Relaxed crystal structures

TaNi4Al3 (R-3m), relaxed in r2SCAN:
{"group": "R-3m", "cell": {"a": 4.11, "c": 20.436}, "sites": [["Ta", "3a", 0, 0, 0], ["Ni", "6c", 0, 0, 0.125], ["Ni", "6c", 0, 0, 0.3784], ["Al", "3b", 0, 0, 0.5], ["Al", "6c", 0, 0, 0.2483]]}

Ti3TaC4 (Cmmm), relaxed in r2SCAN:
{"group": "Cmmm", "cell": {"a": 6.17, "b": 8.722, "c": 3.091}, "sites": [["Ti", "2a", 0, 0, 0], ["Ti", "4f", 0.25, 0.25, 0.5], ["Ta", "2b", 0.5, 0, 0], ["C", "4h", 0.2477, 0, 0.5], ["C", "4i", 0, 0.2491, 0]]}

TaRu4Ga3 (I4/mmm), relaxed in r2SCAN:
{"group": "I4/mmm", "cell": {"a": 4.304, "c": 12.084}, "sites": [["Ta", "2a", 0, 0, 0], ["Ru", "8g", 0, 0.5, 0.1289], ["Ga", "2b", 0, 0, 0.5], ["Ga", "4e", 0, 0, 0.251]]}

TaRh4Ga3 (I4/mmm), relaxed in r2SCAN:
{"group": "I4/mmm", "cell": {"a": 4.411, "c": 11.708}, "sites": [["Ta", "2a", 0, 0, 0], ["Rh", "8g", 0, 0.5, 0.1271], ["Ga", "2b", 0, 0, 0.5], ["Ga", "4e", 0, 0, 0.2526]]}

Mg3TaIr4 (P4/mmm), relaxed in r2SCAN:
{"group": "P4/mmm", "cell": {"a": 4.388, "c": 6.211}, "sites": [["Mg", "1a", 0, 0, 0], ["Mg", "1b", 0, 0, 0.5], ["Mg", "1c", 0.5, 0.5, 0], ["Ta", "1d", 0.5, 0.5, 0.5], ["Ir", "4i", 0, 0.5, 0.2531]]}

TaIr4Al3 (P4/mmm), relaxed in r2SCAN:
{"group": "P4/mmm", "cell": {"a": 4.44, "c": 5.841}, "sites": [["Al", "1a", 0, 0, 0], ["Al", "1b", 0, 0, 0.5], ["Al", "1c", 0.5, 0.5, 0], ["Ta", "1d", 0.5, 0.5, 0.5], ["Ir", "4i", 0, 0.5, 0.2462]]}
